Relaxed point defects in ZrTi2O6 (P1)

Each is one defect in a periodic cell, named by the atoms that it adds and removes. Nearby atoms may have rearranged, and its site needn't be the most stable one. Unless it was free, the lattice is the bulk crystal's, which may come from another functional.

One interstitial Fe atom (FeO96Ti32Zr16, charge +4, atomic moments summing to 2 μB), loosely relaxed in HSE06:
145
Lattice="9.4365 -5.5436 0.0237 9.449 5.5445 0.0254 0.274 0.0124 14.9991" pbc="T T T"
O 5.847 -1.734 0.829
O 15.3 -1.728 0.849
O 10.548 3.841 0.84
O 10.933 -4.434 0.926
O 15.593 1.086 0.937
O 10.893 1.169 0.924
O 10.699 -1.731 1.016
O 6.161 1.13 0.975
O 8.261 -3.285 1.534
O 8.316 2.305 1.576
O 13.027 2.393 1.584
O 12.966 -3.032 1.687
O 8.456 -0.471 1.735
O 3.753 -0.372 1.711
O 13.006 -0.407 1.757
O 17.867 -0.446 1.76
Ti 9.236 -2.086 2.443
Ti 9.474 3.487 2.431
Ti 4.887 -2.057 2.496
Ti 14.565 -2.122 2.49
Fe 11.922 -1.689 2.469
Ti 2.49 0.682 2.487
Ti 7.211 0.74 2.535
Ti 16.629 0.733 2.508
Ti 11.902 1.164 2.538
O 5.978 -0.472 3.238
O 15.377 -0.505 3.239
O 1.219 -0.408 3.224
O 10.813 -0.39 3.233
O 6.09 -3.176 3.344
O 10.879 -2.959 3.271
O 6.157 2.309 3.402
O 10.813 2.45 3.382
O 8.199 -4.409 4.037
O 13.119 -1.748 3.967
O 8.491 -1.758 4.1
O 3.795 -1.726 4.095
O 3.445 1.141 4.079
O 8.237 1.102 4.088
O 12.95 1.203 4.115
O 8.501 3.776 4.106
Zr 4.864 -0.025 4.938
Ti 7.168 -2.855 5.045
Zr 9.652 -0.057 4.957
Zr 14.29 -0.041 4.958
Zr 9.554 5.456 4.954
Ti 7.281 2.686 5.105
Ti 11.997 2.764 5.116
Ti 11.959 -2.909 5.187
O 10.919 -4.372 5.815
O 6.252 1.15 5.827
O 10.965 1.189 5.826
O 15.658 1.153 5.815
O 6.008 -1.701 5.893
O 10.731 -1.701 5.906
O 15.422 -1.718 5.883
O 10.738 3.873 5.936
O 8.344 -3.18 6.6
O 13.087 -3.197 6.629
O 3.838 -0.504 6.625
O 8.593 -0.504 6.628
O 13.262 -0.53 6.615
O 8.377 2.356 6.635
O 13.093 2.375 6.649
O 17.97 -0.526 6.676
Ti 4.833 -2.007 7.543
Ti 9.537 -2.031 7.536
Ti 14.325 -1.994 7.573
Zr 2.494 0.658 7.568
Zr 7.245 0.664 7.561
Zr 11.945 0.677 7.568
Zr 16.669 0.707 7.58
Ti 9.573 3.525 7.558
O 6.101 -3.14 8.354
O 10.829 -3.15 8.364
O 1.033 -0.431 8.394
O 5.768 -0.418 8.404
O 10.495 -0.429 8.421
O 15.206 -0.425 8.405
O 6.123 2.402 8.351
O 10.832 2.393 8.374
O 3.676 -1.668 9.091
O 8.394 -1.677 9.088
O 13.13 -1.684 9.105
O 8.419 3.863 9.121
O 3.56 1.117 9.24
O 8.274 -4.422 9.253
O 8.284 1.119 9.267
O 13.007 1.118 9.262
Ti 7.171 -2.775 9.95
Ti 11.896 -2.768 9.958
Ti 4.84 -0.021 10.026
Ti 9.575 -0.022 10.045
Ti 7.195 2.762 9.954
Ti 11.901 2.763 9.961
Ti 14.273 -0.017 10.07
Ti 18.982 -0.028 10.073
O 5.899 -1.651 10.734
O 10.62 -1.66 10.764
O 15.35 -1.652 10.762
O 10.635 3.889 10.756
O 10.751 -4.437 10.897
O 6.021 1.13 10.904
O 10.75 1.12 10.912
O 15.462 1.128 10.916
O 8.093 -3.167 11.58
O 12.817 -3.171 11.6
O 3.766 -0.397 11.621
O 8.495 -0.389 11.649
O 13.209 -0.394 11.647
O 8.104 2.379 11.594
O 12.823 2.369 11.587
O 17.927 -0.391 11.661
Zr 4.869 -2.154 12.447
Ti 2.51 0.732 12.367
Ti 7.233 0.754 12.408
Ti 11.973 0.754 12.443
Zr 14.341 -2.163 12.477
Zr 9.563 -2.12 12.478
Ti 16.685 0.746 12.455
Zr 9.609 3.408 12.472
O 6.084 -0.483 13.232
O 1.331 -0.444 13.242
O 10.784 -0.462 13.299
O 15.473 -0.452 13.283
O 6.193 -3.301 13.485
O 10.901 -3.297 13.51
O 6.207 2.217 13.518
O 10.919 2.25 13.505
O 8.352 -4.38 13.97
O 3.668 1.171 13.984
O 8.37 1.168 14.002
O 13.088 1.187 13.988
O 13.285 -1.67 14.223
O 3.846 -1.639 14.184
O 8.563 3.889 14.217
O 8.598 -1.666 14.267
Ti 12.099 -2.966 14.871
Ti 7.308 -2.879 14.939
Zr 5.082 0.012 14.946
Zr 9.74 -5.485 14.98
Zr 14.424 0.033 14.969
Zr 9.763 0.089 14.968
Ti 7.406 2.65 14.96
Ti 12.056 2.736 14.962

One interstitial Fe atom (FeO96Ti32Zr16, charge +3, atomic moments summing to 1 μB), relaxed in HSE06:
145
Lattice="9.4365 -5.5436 0.0237 9.449 5.5445 0.0254 0.274 0.0124 14.9991" pbc="T T T"
O 5.842 -1.735 0.828
O 15.309 -1.731 0.842
O 10.552 3.837 0.837
O 10.933 -4.44 0.921
O 15.608 1.091 0.936
O 10.894 1.162 0.919
O 10.672 -1.735 0.99
O 6.181 1.116 0.959
O 8.271 -3.282 1.542
O 8.325 2.305 1.575
O 13.022 2.39 1.587
O 12.981 -3.078 1.666
O 3.75 -0.38 1.719
O 13.064 -0.38 1.742
O 8.457 -0.478 1.752
O 17.872 -0.449 1.762
Ti 9.506 3.464 2.442
Ti 4.862 -2.066 2.486
Ti 9.278 -2.114 2.473
Ti 14.527 -2.12 2.474
Fe 11.916 -1.698 2.474
Ti 2.485 0.697 2.488
Ti 7.208 0.729 2.53
Ti 16.638 0.721 2.508
Ti 11.919 1.062 2.521
O 5.974 -0.468 3.239
O 15.392 -0.505 3.24
O 1.222 -0.418 3.221
O 6.082 -3.171 3.347
O 10.842 -3.017 3.3
O 10.785 -0.388 3.255
O 6.145 2.319 3.385
O 10.828 2.436 3.372
O 8.192 -4.412 4.046
O 13.13 -1.754 3.982
O 8.475 -1.756 4.112
O 3.79 -1.731 4.099
O 3.445 1.135 4.083
O 8.223 1.11 4.091
O 12.946 1.191 4.117
O 8.507 3.773 4.107
Zr 14.292 -0.057 4.946
Zr 4.862 -0.029 4.934
Zr 9.561 5.462 4.944
Ti 7.153 -2.856 5.029
Zr 9.636 -0.054 4.952
Ti 11.934 -2.899 5.146
Ti 7.274 2.687 5.084
Ti 11.976 2.75 5.079
O 10.913 -4.375 5.819
O 15.649 1.15 5.817
O 6.243 1.152 5.824
O 10.955 1.185 5.827
O 5.998 -1.703 5.893
O 10.722 -1.702 5.907
O 15.423 -1.72 5.886
O 10.733 3.865 5.926
O 8.337 -3.177 6.607
O 13.073 -3.183 6.62
O 3.838 -0.497 6.634
O 8.583 -0.503 6.641
O 13.266 -0.521 6.622
O 8.369 2.364 6.631
O 13.081 2.383 6.647
O 17.976 -0.519 6.674
Ti 4.82 -2.012 7.536
Ti 9.526 -2.031 7.533
Ti 14.31 -2 7.561
Zr 2.492 0.678 7.56
Zr 7.233 0.672 7.56
Zr 11.941 0.683 7.563
Zr 16.662 0.707 7.576
Ti 9.569 3.529 7.551
O 6.098 -3.139 8.355
O 10.825 -3.143 8.368
O 1.038 -0.425 8.391
O 5.769 -0.417 8.408
O 10.495 -0.423 8.423
O 15.205 -0.426 8.406
O 6.118 2.405 8.352
O 10.831 2.4 8.373
O 3.678 -1.67 9.095
O 8.397 -1.681 9.098
O 13.129 -1.683 9.106
O 8.418 3.861 9.117
O 8.275 -4.424 9.25
O 3.561 1.12 9.24
O 8.282 1.119 9.264
O 13.007 1.119 9.26
Ti 7.167 -2.777 9.953
Ti 11.896 -2.766 9.96
Ti 4.841 -0.019 10.029
Ti 9.575 -0.021 10.045
Ti 7.196 2.763 9.955
Ti 11.903 2.762 9.964
Ti 14.275 -0.019 10.067
Ti 18.992 -0.019 10.072
O 5.898 -1.651 10.74
O 10.622 -1.656 10.767
O 15.349 -1.654 10.763
O 10.637 3.894 10.754
O 10.751 -4.428 10.901
O 6.027 1.127 10.903
O 10.753 1.123 10.909
O 15.469 1.125 10.909
O 8.098 -3.164 11.577
O 12.824 -3.163 11.594
O 3.768 -0.389 11.625
O 8.497 -0.387 11.649
O 13.211 -0.389 11.646
O 8.112 2.381 11.587
O 12.832 2.373 11.583
O 17.931 -0.387 11.657
Ti 2.52 0.749 12.39
Ti 7.241 0.758 12.42
Zr 14.343 -2.158 12.488
Zr 4.868 -2.149 12.457
Zr 9.572 -2.126 12.486
Ti 16.689 0.75 12.459
Ti 11.973 0.759 12.452
Zr 9.612 3.409 12.473
O 6.078 -0.471 13.239
O 1.333 -0.436 13.24
O 10.782 -0.452 13.297
O 15.481 -0.448 13.274
O 6.199 -3.292 13.486
O 10.917 -3.285 13.511
O 6.223 2.231 13.511
O 10.939 2.269 13.495
O 8.36 -4.375 13.966
O 3.673 1.182 13.978
O 8.386 1.168 13.999
O 13.094 1.192 13.986
O 13.288 -1.658 14.225
O 3.845 -1.631 14.189
O 8.571 3.892 14.215
O 8.591 -1.664 14.26
Ti 12.101 -2.932 14.91
Zr 9.739 -5.482 14.985
Ti 7.312 -2.874 14.952
Zr 5.065 0.026 14.956
Zr 14.43 0.042 14.982
Zr 9.755 0.063 14.989
Ti 7.417 2.651 14.969
Ti 12.063 2.732 14.975

One interstitial Fe atom (FeO96Ti32Zr16, charge +2), loosely relaxed in HSE06:
145
Lattice="9.4365 -5.5436 0.0237 9.449 5.5445 0.0254 0.274 0.0124 14.9991" pbc="T T T"
O 5.84 -1.737 0.828
O 15.318 -1.725 0.839
O 10.557 3.829 0.84
O 10.933 -4.441 0.927
O 10.631 -1.72 0.943
O 6.183 1.115 0.945
O 10.904 1.139 0.923
O 15.625 1.097 0.938
O 8.287 -3.267 1.545
O 13.004 -3.119 1.648
O 8.331 2.301 1.567
O 13.024 2.374 1.59
O 8.445 -0.465 1.75
O 3.745 -0.399 1.719
O 13.12 -0.385 1.723
O 17.882 -0.442 1.763
Ti 4.84 -2.085 2.474
Ti 9.323 -2.104 2.475
Ti 14.489 -2.098 2.467
Fe 11.915 -1.708 2.468
Ti 2.485 0.691 2.49
Ti 7.196 0.73 2.521
Ti 16.65 0.723 2.511
Ti 11.938 0.925 2.513
Ti 9.531 3.444 2.453
O 5.968 -0.462 3.236
O 15.404 -0.489 3.245
O 1.23 -0.438 3.222
O 10.821 -3.072 3.325
O 10.742 -0.41 3.267
O 6.08 -3.17 3.352
O 6.132 2.34 3.376
O 10.828 2.419 3.369
O 13.155 -1.738 4.019
O 8.189 -4.408 4.058
O 8.47 -1.752 4.114
O 3.785 -1.739 4.097
O 3.449 1.134 4.078
O 8.209 1.12 4.088
O 12.935 1.168 4.113
O 8.507 3.773 4.106
Zr 4.863 -0.034 4.929
Zr 9.57 5.469 4.942
Ti 7.157 -2.852 5.016
Zr 14.299 -0.06 4.95
Zr 9.609 -0.047 4.959
Ti 11.948 2.737 5.034
Ti 11.912 -2.869 5.067
Ti 7.257 2.696 5.057
O 10.914 -4.376 5.814
O 6.234 1.155 5.821
O 10.947 1.18 5.827
O 15.654 1.153 5.825
O 5.994 -1.703 5.891
O 10.716 -1.703 5.901
O 15.426 -1.714 5.89
O 10.73 3.857 5.914
O 8.339 -3.169 6.613
O 13.067 -3.171 6.617
O 3.84 -0.493 6.638
O 13.273 -0.509 6.641
O 8.367 2.369 6.623
O 13.078 2.384 6.641
O 8.571 -0.498 6.652
O 17.983 -0.511 6.675
Ti 4.812 -2.02 7.52
Ti 9.527 -2.03 7.524
Ti 14.277 -2.018 7.54
Zr 2.492 0.7 7.537
Ti 9.561 3.529 7.54
Zr 7.219 0.687 7.56
Zr 11.94 0.698 7.56
Zr 16.66 0.708 7.579
O 6.099 -3.136 8.358
O 10.822 -3.137 8.37
O 1.046 -0.416 8.39
O 5.768 -0.416 8.413
O 10.497 -0.417 8.422
O 15.207 -0.42 8.418
O 6.113 2.408 8.355
O 10.83 2.406 8.373
O 3.682 -1.678 9.101
O 8.402 -1.68 9.107
O 13.129 -1.687 9.112
O 8.418 3.862 9.112
O 3.556 1.118 9.24
O 8.277 -4.422 9.254
O 8.282 1.12 9.263
O 13.003 1.117 9.266
Ti 7.17 -2.772 9.951
Ti 11.895 -2.77 9.963
Ti 4.833 -0.021 10.032
Ti 9.57 -0.023 10.045
Ti 7.19 2.768 9.953
Ti 11.905 2.764 9.962
Ti 14.28 -0.024 10.062
Ti 19.008 -0.015 10.071
O 5.897 -1.656 10.748
O 10.623 -1.657 10.77
O 15.346 -1.659 10.769
O 10.637 3.894 10.756
O 10.748 -4.418 10.909
O 6.028 1.124 10.899
O 10.75 1.124 10.911
O 15.472 1.124 10.912
O 8.099 -3.158 11.583
O 12.828 -3.161 11.593
O 3.768 -0.384 11.632
O 8.495 -0.385 11.648
O 8.115 2.384 11.585
O 12.83 2.379 11.588
O 13.209 -0.386 11.652
O 17.936 -0.385 11.657
Ti 2.526 0.761 12.42
Ti 7.243 0.758 12.421
Zr 14.337 -2.154 12.5
Zr 4.869 -2.147 12.469
Zr 9.59 -2.137 12.498
Ti 11.969 0.758 12.452
Ti 16.699 0.755 12.453
Zr 9.617 3.41 12.48
O 6.074 -0.467 13.244
O 1.334 -0.436 13.244
O 15.495 -0.451 13.266
O 10.778 -0.449 13.29
O 6.194 -3.303 13.5
O 10.931 -3.284 13.522
O 6.226 2.239 13.506
O 10.937 2.265 13.505
O 8.37 -4.368 13.964
O 3.677 1.187 13.974
O 8.385 1.172 13.989
O 13.097 1.194 13.983
O 8.582 -1.658 14.248
O 3.842 -1.635 14.196
O 13.296 -1.65 14.23
O 8.575 3.896 14.215
Zr 9.738 -5.48 14.99
Ti 7.324 -2.865 14.969
Ti 12.106 -2.893 14.977
Zr 5.052 0.031 14.959
Zr 9.749 0.061 14.993
Zr 14.457 0.058 14.966
Ti 7.415 2.66 14.978
Ti 12.072 2.719 14.999

One interstitial Fe atom (FeO96Ti32Zr16, atomic moments summing to 2.1 μB), loosely relaxed in HSE06:
145
Lattice="9.4365 -5.5436 0.0237 9.449 5.5445 0.0254 0.274 0.0124 14.9991" pbc="T T T"
Zr 9.477 0.013 0.025
O 5.83 -1.725 0.826
O 15.355 -1.707 0.82
O 10.558 3.832 0.831
O 10.952 -4.463 0.906
O 10.52 -1.694 0.916
O 6.198 1.123 0.945
O 10.906 1.143 0.915
O 15.627 1.108 0.934
O 8.264 -3.258 1.536
O 8.336 2.319 1.583
O 13.007 2.418 1.599
O 13.105 -3.18 1.657
O 3.743 -0.398 1.728
O 17.905 -0.424 1.75
O 13.2 -0.297 1.697
O 8.409 -0.452 1.76
Fe 11.91 -1.659 2.391
Ti 4.83 -2.07 2.469
Ti 9.321 -2.116 2.479
Ti 14.499 -2.116 2.462
Ti 2.472 0.709 2.49
Ti 7.192 0.739 2.536
Ti 16.66 0.733 2.5
Ti 11.936 0.947 2.515
Ti 9.534 3.464 2.457
O 5.955 -0.452 3.245
O 15.458 -0.483 3.239
O 1.232 -0.436 3.227
O 6.075 -3.159 3.347
O 10.751 -3.135 3.264
O 10.683 -0.354 3.293
O 6.154 2.335 3.388
O 10.836 2.448 3.373
O 13.269 -1.715 3.978
O 8.185 -4.4 4.058
O 3.783 -1.739 4.11
O 8.453 -1.745 4.134
O 3.441 1.126 4.091
O 8.201 1.123 4.106
O 12.932 1.167 4.127
O 8.509 3.774 4.105
Zr 14.302 -0.089 4.917
Zr 4.858 -0.037 4.943
Zr 9.575 5.489 4.949
Ti 7.147 -2.855 5.009
Ti 11.908 -2.887 5.045
Zr 9.591 -0.05 4.991
Ti 11.949 2.733 5.039
Ti 7.266 2.697 5.058
O 15.651 1.146 5.818
O 6.228 1.154 5.83
O 10.942 1.18 5.837
O 10.863 -4.412 5.885
O 5.981 -1.707 5.894
O 15.445 -1.715 5.899
O 10.72 3.842 5.912
O 10.666 -1.671 5.964
O 8.319 -3.17 6.618
O 3.828 -0.505 6.642
O 13.277 -0.521 6.628
O 8.37 2.358 6.63
O 13.121 -3.2 6.709
O 8.532 -0.502 6.684
O 17.976 -0.521 6.675
O 13.074 2.379 6.652
Ti 4.81 -2.024 7.524
Ti 9.543 -2.031 7.492
Ti 14.265 -2.036 7.527
Zr 2.498 0.707 7.545
Ti 9.565 3.524 7.536
Zr 7.198 0.693 7.582
Zr 11.941 0.675 7.556
Zr 16.653 0.708 7.569
O 6.096 -3.13 8.359
O 10.821 -3.136 8.384
O 1.049 -0.431 8.387
O 5.758 -0.419 8.421
O 10.493 -0.413 8.438
O 15.213 -0.398 8.433
O 6.123 2.412 8.373
O 10.827 2.396 8.371
O 3.678 -1.687 9.104
O 8.399 -1.674 9.135
O 13.125 -1.671 9.119
O 8.422 3.856 9.118
O 8.278 -4.425 9.248
O 3.559 1.115 9.267
O 8.281 1.119 9.275
O 12.998 1.114 9.262
Ti 7.18 -2.766 9.95
Ti 11.893 -2.762 9.959
Ti 7.186 2.769 9.959
Ti 11.906 2.752 9.961
Ti 4.829 -0.016 10.053
Ti 9.558 -0.032 10.051
Ti 14.286 -0.026 10.056
Ti 19.003 -0.024 10.053
O 10.639 3.88 10.75
O 5.902 -1.659 10.759
O 10.621 -1.658 10.778
O 15.344 -1.66 10.766
O 10.751 -4.438 10.874
O 6.021 1.132 10.919
O 10.747 1.119 10.92
O 15.477 1.119 10.906
O 8.107 -3.161 11.581
O 12.822 -3.155 11.58
O 3.769 -0.399 11.622
O 8.112 2.381 11.59
O 12.839 2.371 11.583
O 8.487 -0.38 11.652
O 13.209 -0.385 11.652
O 17.944 -0.391 11.65
Ti 2.504 0.771 12.408
Ti 7.253 0.756 12.449
Ti 16.706 0.752 12.439
Zr 14.332 -2.175 12.504
Zr 4.859 -2.136 12.473
Zr 9.599 -2.146 12.509
Ti 11.97 0.748 12.454
Zr 9.62 3.396 12.472
O 1.342 -0.465 13.227
O 15.525 -0.466 13.23
O 6.069 -0.462 13.262
O 10.78 -0.454 13.294
O 10.887 -3.357 13.451
O 6.179 -3.314 13.496
O 6.241 2.241 13.515
O 10.95 2.273 13.494
O 3.708 1.174 13.899
O 8.352 -4.378 13.966
O 8.396 1.163 13.994
O 13.102 1.209 13.978
O 8.551 -1.661 14.233
O 3.838 -1.622 14.204
O 13.341 -1.617 14.207
O 8.593 3.893 14.209
Zr 14.481 0.066 14.925
Zr 9.752 -5.471 14.961
Ti 7.308 -2.861 14.969
Ti 12.143 -2.916 14.962
Zr 5.034 0.067 14.971
Ti 7.424 2.669 14.988
Ti 12.069 2.726 14.994

One interstitial Fe atom (FeO96Ti32Zr16, charge +1, atomic moments summing to 0.9 μB), loosely relaxed in HSE06:
145
Lattice="9.4365 -5.5436 0.0237 9.449 5.5445 0.0254 0.274 0.0124 14.9991" pbc="T T T"
O 5.832 -1.74 0.822
O 15.323 -1.716 0.834
O 10.551 3.838 0.84
O 10.938 -4.434 0.945
O 10.688 -1.704 0.9
O 6.167 1.133 0.945
O 10.888 1.147 0.925
O 15.587 1.086 0.93
O 8.239 -3.321 1.481
O 13.024 -3.113 1.647
O 8.316 2.33 1.578
O 13.003 2.383 1.595
O 3.745 -0.391 1.728
O 8.402 -0.417 1.709
O 13.117 -0.372 1.711
O 17.882 -0.444 1.77
Ti 9.327 -2.099 2.442
Ti 4.834 -2.078 2.471
Ti 14.505 -2.078 2.472
Fe 11.939 -1.707 2.467
Ti 2.485 0.709 2.519
Ti 7.197 0.732 2.508
Ti 16.652 0.754 2.485
Ti 11.928 0.917 2.51
Ti 9.526 3.454 2.453
O 5.962 -0.464 3.234
O 15.402 -0.477 3.242
O 1.231 -0.433 3.233
O 6.076 -3.165 3.341
O 10.725 -0.43 3.257
O 10.9 -3.105 3.351
O 6.136 2.357 3.385
O 10.823 2.418 3.369
O 8.195 -4.391 4.047
O 13.166 -1.734 4.024
O 3.781 -1.748 4.104
O 3.48 1.122 4.102
O 8.209 1.125 4.089
O 12.925 1.159 4.11
O 8.509 3.78 4.116
O 8.438 -1.743 4.213
Zr 4.883 -0.056 4.942
Zr 9.566 5.483 4.946
Ti 11.912 -2.874 5.036
Ti 7.189 -2.833 4.994
Zr 9.589 -0.065 4.953
Zr 14.313 -0.045 4.951
Ti 11.938 2.729 5.03
Ti 7.264 2.692 5.055
O 10.915 -4.38 5.821
O 15.656 1.138 5.839
O 6.241 1.152 5.826
O 10.937 1.172 5.822
O 5.988 -1.702 5.918
O 10.721 -1.707 5.91
O 15.426 -1.718 5.892
O 10.726 3.855 5.913
O 8.348 -3.175 6.635
O 13.078 -3.179 6.632
O 3.834 -0.5 6.645
O 13.274 -0.512 6.638
O 8.366 2.372 6.631
O 13.072 2.38 6.638
O 8.586 -0.486 6.677
O 17.985 -0.509 6.676
Ti 4.822 -2.024 7.506
Ti 9.538 -2.034 7.514
Ti 14.278 -2.026 7.524
Zr 2.497 0.704 7.54
Zr 11.936 0.694 7.549
Ti 9.566 3.53 7.539
Zr 7.214 0.683 7.569
Zr 16.655 0.71 7.581
O 6.099 -3.136 8.36
O 10.825 -3.138 8.376
O 1.049 -0.414 8.389
O 5.766 -0.417 8.42
O 10.507 -0.418 8.432
O 15.209 -0.422 8.417
O 6.116 2.407 8.357
O 10.829 2.406 8.369
O 3.68 -1.679 9.104
O 8.403 -1.677 9.113
O 13.131 -1.687 9.116
O 8.42 3.861 9.113
O 3.555 1.116 9.248
O 8.278 -4.422 9.259
O 8.282 1.118 9.266
O 13.001 1.116 9.257
Ti 7.174 -2.769 9.947
Ti 11.901 -2.771 9.961
Ti 4.832 -0.025 10.041
Ti 9.571 -0.031 10.046
Ti 7.195 2.765 9.953
Ti 11.91 2.767 9.96
Ti 14.274 -0.028 10.052
Ti 19.008 -0.016 10.071
O 5.896 -1.656 10.75
O 10.621 -1.662 10.768
O 15.349 -1.663 10.762
O 10.638 3.893 10.759
O 10.74 -4.42 10.918
O 6.025 1.124 10.907
O 10.752 1.118 10.905
O 15.469 1.117 10.901
O 8.095 -3.157 11.577
O 12.822 -3.165 11.594
O 3.764 -0.386 11.633
O 8.495 -0.389 11.649
O 13.209 -0.39 11.645
O 17.933 -0.387 11.65
O 8.12 2.381 11.586
O 12.834 2.376 11.582
Ti 2.522 0.76 12.433
Ti 7.251 0.754 12.432
Ti 11.966 0.756 12.443
Ti 16.685 0.753 12.441
Zr 4.87 -2.152 12.471
Zr 9.597 -2.156 12.497
Zr 14.341 -2.172 12.49
Zr 9.613 3.418 12.484
O 6.076 -0.471 13.249
O 15.496 -0.466 13.248
O 10.776 -0.454 13.267
O 1.327 -0.433 13.257
O 6.18 -3.324 13.487
O 10.929 -3.297 13.531
O 6.235 2.238 13.502
O 10.935 2.27 13.497
O 8.36 -4.373 13.944
O 3.684 1.174 13.967
O 8.39 1.171 13.995
O 13.081 1.191 13.982
O 8.587 -1.666 14.242
O 13.31 -1.661 14.216
O 3.835 -1.639 14.196
O 8.573 3.904 14.22
Zr 14.447 0.052 14.941
Zr 9.73 -5.449 15.002
Ti 7.327 -2.876 14.973
Ti 12.118 -2.889 14.993
Zr 5.047 0.03 14.97
Zr 9.756 0.046 14.987
Ti 7.413 2.666 14.982
Ti 12.064 2.723 15.002

One interstitial P atom (O96PTi32Zr16, charge -1), loosely relaxed in r2SCAN:
145
Lattice="9.4365 -5.5436 0.0237 9.449 5.5445 0.0254 0.274 0.0124 14.9991" pbc="T T T"
Ti 7.147 2.686 0.064
O 1.704 0.973 0.698
O 10.54 -1.782 0.777
O 5.772 -1.711 0.763
O 15.293 -1.719 0.841
O 10.546 3.795 0.836
O 6.195 1.096 0.884
O 10.918 1.08 0.919
O 15.557 1.092 0.919
O 13.14 -3.307 1.496
O 8.065 -3.094 1.537
O 8.291 2.346 1.569
O 13.012 2.283 1.574
O 3.764 -0.525 1.73
O 13.133 -0.495 1.741
O 8.418 -0.383 1.659
O 17.99 -0.262 1.844
Ti 4.809 -2.072 2.364
Ti 9.503 -1.882 2.404
Ti 14.299 -2.072 2.471
Ti 11.933 0.731 2.507
Ti 2.625 0.831 2.475
Ti 7.199 0.787 2.477
Ti 16.568 0.809 2.494
Ti 9.677 3.476 2.555
P 9.984 -3.973 3.18
O 6.004 -0.478 3.205
O 15.366 -0.488 3.191
O 10.646 -0.425 3.219
O 6.105 2.368 3.347
O 6.038 -3.187 3.367
O 11.185 -2.857 3.373
O 10.769 2.205 3.418
O 10.839 4.72 3.359
O 3.814 -1.8 4.106
O 8.499 -1.785 4.137
O 3.526 1.121 4.138
O 8.173 1.111 4.099
O 12.907 1.115 4.111
O 8.501 3.752 4.115
O 13.323 -1.757 4.164
O 7.889 -4.562 4.254
Zr 4.921 -0.103 4.906
Zr 9.619 -0.014 4.94
Zr 14.368 -0.01 4.925
Ti 7.18 -2.872 4.951
Ti 7.206 2.684 4.989
Ti 11.929 2.734 4.971
Zr 9.618 5.401 4.976
Ti 12.101 -2.776 5.184
O 10.97 -4.358 5.834
O 6.199 1.173 5.825
O 6.019 -1.684 5.939
O 10.764 -1.661 5.933
O 15.49 -1.665 5.933
O 10.93 1.182 5.865
O 15.525 1.241 5.979
O 10.744 3.851 5.991
O 8.353 -3.181 6.621
O 3.849 -0.517 6.623
O 8.564 -0.501 6.631
O 13.284 -0.522 6.612
O 8.356 2.356 6.617
O 13.05 2.375 6.631
O 13.134 -3.202 6.713
O 17.995 -0.506 6.727
Ti 4.821 -2.044 7.474
Ti 9.53 -2.028 7.496
Ti 14.335 -1.975 7.546
Zr 2.477 0.626 7.534
Zr 7.208 0.668 7.543
Zr 11.954 0.667 7.56
Zr 16.656 0.72 7.577
Ti 9.53 3.496 7.552
O 10.803 -3.163 8.345
O 6.081 -3.132 8.405
O 1.041 -0.446 8.435
O 5.769 -0.422 8.425
O 10.493 -0.418 8.425
O 6.106 2.393 8.362
O 10.811 2.377 8.397
O 15.23 -0.426 8.451
O 8.386 -1.656 9.094
O 3.662 -1.65 9.089
O 13.112 -1.635 9.091
O 8.392 3.873 9.139
O 3.543 1.127 9.233
O 8.265 1.128 9.248
O 8.265 -4.406 9.272
O 13.008 1.135 9.271
Ti 11.874 -2.76 9.904
Ti 7.156 -2.762 9.96
Ti 4.806 -0.038 10.024
Ti 9.537 -0.028 10.045
Ti 7.154 2.759 9.97
Ti 11.887 2.777 9.958
Ti 14.257 -0.042 10.086
Ti 18.953 -0.041 10.09
O 10.598 -1.648 10.74
O 15.307 -1.678 10.791
O 5.883 -1.649 10.778
O 10.612 3.883 10.784
O 10.702 -4.399 10.899
O 5.992 1.143 10.921
O 10.733 1.138 10.916
O 15.461 1.114 10.923
O 12.786 -3.148 11.519
O 8.091 -3.17 11.578
O 3.729 -0.404 11.597
O 8.465 -0.39 11.628
O 13.188 -0.404 11.65
O 8.113 2.371 11.562
O 12.825 2.383 11.585
O 17.906 -0.401 11.682
Ti 2.497 0.772 12.368
Ti 7.204 0.765 12.45
Ti 11.957 0.767 12.428
Zr 14.287 -2.252 12.538
Zr 9.584 -2.168 12.47
Zr 4.848 -2.149 12.512
Ti 16.637 0.759 12.485
Zr 9.583 3.374 12.51
O 1.337 -0.461 13.213
O 10.783 -0.474 13.234
O 15.476 -0.488 13.271
O 6.023 -0.444 13.274
O 6.168 -3.332 13.46
O 10.915 -3.316 13.486
O 10.909 2.22 13.534
O 6.265 2.257 13.495
O 3.776 1.308 13.772
O 8.409 1.235 13.939
O 8.374 -4.336 13.984
O 13.102 1.22 13.958
O 3.776 -1.59 14.199
O 8.542 -1.597 14.167
O 13.259 -1.617 14.205
O 8.583 3.948 14.241
Zr 9.746 0.097 14.916
Zr 9.756 -5.48 14.967
Ti 12.082 -2.889 14.978
Ti 7.374 -2.829 14.991
Zr 14.413 0.044 14.972
Zr 4.95 0.12 14.985
Ti 12.077 2.689 15.028
